Relaxed structures: Ccce AuSn4(001) on Fd-3m C(111)

1 cell of AuSn4(001) on 7 of C(111), with [1-10] along [2-31]; the film is strained by +1.9% and −2.3% in the plane and +0.1% along its normal. The learned potential PET-MAD placed the film on the substrate, for up to three pairs of terminations. DFT then relaxed up to 6 Å on each side of the interface, with the rest of the substrate held and the rest of the film rigid, and the same atoms of each slab alone.

The interface (4 Au, 98 C, 7 H and 16 Sn atoms), relaxed in r2SCAN+rVV10:
125
Lattice="-1.2582 6.5379 0 -5.0329 -4.3586 0 0 0 40.96" pbc="T T F"
H -5.031 -1.453 6.816
H -2.515 -1.453 6.816
H -3.773 0.726 6.816
H -1.257 0.726 6.816
H -5.031 2.905 6.816
H -2.515 2.905 6.816
H -1.257 5.085 6.816
C -5.032 -1.453 7.916
C -2.516 -1.453 7.916
C -3.774 0.726 7.916
C -1.258 0.726 7.916
C -5.032 2.905 7.916
C -2.516 2.905 7.916
C -1.258 5.085 7.916
C -5.032 -2.906 8.4
C -3.774 -0.727 8.4
C -1.258 -0.727 8.4
C -5.032 1.452 8.4
C -2.516 1.452 8.4
C -3.774 3.632 8.4
C -1.258 3.632 8.4
C -5.033 -2.906 9.942
C -3.775 -0.727 9.942
C -1.258 -0.727 9.942
C -5.033 1.453 9.942
C -2.516 1.453 9.942
C -3.775 3.632 9.942
C -1.258 3.632 9.942
C -3.774 -2.18 10.454
C -5.033 0 10.454
C -2.516 0 10.454
C -3.774 2.179 10.454
C -1.258 2.179 10.454
C -2.516 4.358 10.454
C -1.258 6.537 10.454
C -3.775 -2.179 11.992
C -5.033 0 11.992
C -2.517 0 11.992
C 0 0 11.992
C -3.775 2.179 11.992
C -1.258 2.179 11.992
C -2.517 4.359 11.992
C -5.033 -1.453 12.506
C -2.517 -1.453 12.506
C -3.775 0.726 12.506
C -1.258 0.726 12.506
C -5.033 2.906 12.506
C -2.517 2.906 12.506
C -1.258 5.085 12.506
C -5.033 -1.453 14.047
C -2.517 -1.453 14.047
C -3.775 0.726 14.047
C -1.258 0.726 14.047
C -5.033 2.906 14.047
C -2.517 2.906 14.047
C -1.258 5.085 14.047
C -5.033 -2.906 14.56
C -3.775 -0.726 14.56
C -1.258 -0.726 14.56
C -5.033 1.453 14.56
C -2.517 1.453 14.56
C -3.775 3.632 14.56
C -1.258 3.632 14.56
C -5.033 -2.906 16.101
C -3.775 -0.726 16.101
C -1.258 -0.726 16.101
C -5.033 1.453 16.101
C -2.517 1.453 16.101
C -3.775 3.632 16.101
C -1.258 3.632 16.101
C -3.775 -2.179 16.615
C -5.033 0 16.615
C -2.517 0 16.615
C 0 0 16.615
C -3.775 2.179 16.615
C -1.258 2.179 16.615
C -2.517 4.359 16.615
C -5.031 -4.354 18.145
C -3.776 -2.178 18.174
C -5.028 0 18.154
C -2.519 -0.003 18.166
C -3.778 2.183 18.178
C -1.26 2.181 18.163
C -2.522 4.357 18.151
C -1.257 0.723 18.648
C -1.258 5.086 18.616
C -2.519 -1.458 18.68
C -5.032 -1.449 18.673
C -3.773 0.729 18.682
C -5.038 2.912 18.686
C -2.521 2.91 18.673
C -1.258 5.087 20.118
C -1.257 0.72 20.191
C -2.515 -1.465 20.286
C -5.035 -1.445 20.277
C -3.775 0.729 20.299
C -5.048 2.907 20.311
C -2.518 2.908 20.259
C -1.241 -0.731 20.644
C -5.069 -2.9 20.72
C -3.77 -0.726 20.749
C -5.061 1.44 20.697
C -2.494 1.453 20.702
C -1.261 3.661 20.655
C -3.773 3.616 20.765
Sn -1.283 5.17 22.529
Sn -1.388 1.517 22.734
Au -3.604 3.479 23.015
Sn -3.569 -0.684 23.092
Sn -4.718 1.635 24.847
Sn -5.228 -1.908 25.428
Sn -2.684 4.109 25.603
Au -0.475 -0.021 26.751
Sn -3.112 -0.365 27.748
Sn -4.053 2.5 27.75
Sn -0.596 1.816 28.865
Sn -1.539 4.683 28.865
Au -2.95 -2.199 29.944
Sn -2.322 0.361 30.946
Sn -4.844 1.782 30.945
Sn -4.71 -1.729 32.244
Sn -2.469 3.87 32.254
Au -0.439 -0.021 32.938
Sn -2.859 -0.383 34.165
Sn -4.315 2.514 34.179

The slab of Fd-3m C(111) alone (98 C and 7 H atoms), relaxed in r2SCAN+rVV10:
105
Lattice="-1.2582 6.5379 0 -5.0329 -4.3586 0 0 0 28" pbc="T T F"
H -5.031 -1.453 7.022
H -2.515 -1.453 7.022
H -3.773 0.726 7.022
H -1.257 0.726 7.022
H -5.031 2.905 7.022
H -2.515 2.905 7.022
H -1.257 5.085 7.022
C -5.032 -1.453 8.122
C -2.516 -1.453 8.122
C -3.774 0.726 8.122
C -1.258 0.726 8.122
C -5.032 2.905 8.122
C -2.516 2.905 8.122
C -1.258 5.085 8.122
C -5.032 -2.906 8.606
C -3.774 -0.727 8.606
C -1.258 -0.727 8.606
C -5.032 1.452 8.606
C -2.516 1.452 8.606
C -3.774 3.632 8.606
C -1.258 3.632 8.606
C -5.033 -2.906 10.148
C -3.775 -0.727 10.148
C -1.258 -0.727 10.148
C -5.033 1.453 10.148
C -2.516 1.453 10.148
C -3.775 3.632 10.148
C -1.258 3.632 10.148
C -3.774 -2.18 10.66
C -5.033 0 10.66
C -2.516 0 10.66
C -3.774 2.179 10.66
C -1.258 2.179 10.66
C -2.516 4.358 10.66
C -1.258 6.537 10.66
C -3.775 -2.179 12.198
C -5.033 0 12.198
C -2.517 0 12.198
C 0 0 12.198
C -3.775 2.179 12.198
C -1.258 2.179 12.198
C -2.517 4.359 12.198
C -5.033 -1.453 12.712
C -2.517 -1.453 12.712
C -3.775 0.726 12.712
C -1.258 0.726 12.712
C -5.033 2.906 12.712
C -2.517 2.906 12.712
C -1.258 5.085 12.712
C -5.033 -1.453 14.253
C -2.517 -1.453 14.253
C -3.775 0.726 14.253
C -1.258 0.726 14.253
C -5.033 2.906 14.253
C -2.517 2.906 14.253
C -1.258 5.085 14.253
C -5.033 -2.906 14.766
C -3.775 -0.726 14.766
C -1.258 -0.726 14.766
C -5.033 1.453 14.766
C -2.517 1.453 14.766
C -3.775 3.632 14.766
C -1.258 3.632 14.766
C -5.033 -2.906 16.307
C -3.775 -0.726 16.307
C -1.258 -0.726 16.307
C -5.033 1.453 16.307
C -2.517 1.453 16.307
C -3.775 3.632 16.307
C -1.258 3.632 16.307
C -3.775 -2.179 16.821
C -5.033 0 16.821
C -2.517 0 16.821
C 0 0 16.821
C -3.775 2.179 16.821
C -1.258 2.179 16.821
C -2.517 4.359 16.821
C -3.773 -2.178 18.38
C -5.033 0 18.378
C -2.513 0.002 18.381
C -6.289 2.178 18.376
C -3.773 2.176 18.377
C -1.256 2.177 18.378
C -2.516 4.357 18.375
C -5.033 -1.452 18.861
C -2.514 -1.452 18.86
C -3.774 0.724 18.861
C -1.254 0.726 18.866
C -5.03 2.904 18.857
C -2.514 2.905 18.859
C -1.26 5.084 18.86
C -5.02 -1.45 20.547
C -2.503 -1.45 20.547
C -3.765 0.725 20.547
C -1.249 0.733 20.547
C -2.501 2.907 20.549
C -1.249 5.089 20.549
C -5.022 2.908 20.552
C -5.022 -2.902 20.819
C -3.762 -0.727 20.817
C -1.248 -0.719 20.817
C -5.021 1.455 20.818
C -2.51 1.454 20.818
C -3.761 3.634 20.816
C -1.244 3.635 20.817

The strained slab of Ccce AuSn4(001) alone (4 Au and 16 Sn atoms), relaxed in r2SCAN+rVV10:
20
Lattice="-1.2582 6.5379 0 -5.0329 -4.3586 0 0 0 25.6" pbc="T T F"
Sn -1.996 4.844 6.91
Sn -0.479 1.806 6.954
Au -3.104 -2.16 8.193
Sn -2.315 0.484 8.906
Sn -5.156 1.73 8.871
Sn -4.973 -1.797 10.204
Sn -2.461 3.982 10.173
Au -0.555 -0.005 11.212
Sn -3.231 -0.341 12.252
Sn -4.172 2.524 12.254
Sn -0.715 1.84 13.369
Sn -1.658 4.707 13.369
Au -3.069 -2.175 14.448
Sn -2.441 0.385 15.45
Sn -4.963 1.806 15.45
Sn -4.829 -1.705 16.748
Sn -2.588 3.894 16.758
Au -0.558 0.003 17.442
Sn -2.978 -0.36 18.669
Sn -4.434 2.538 18.684
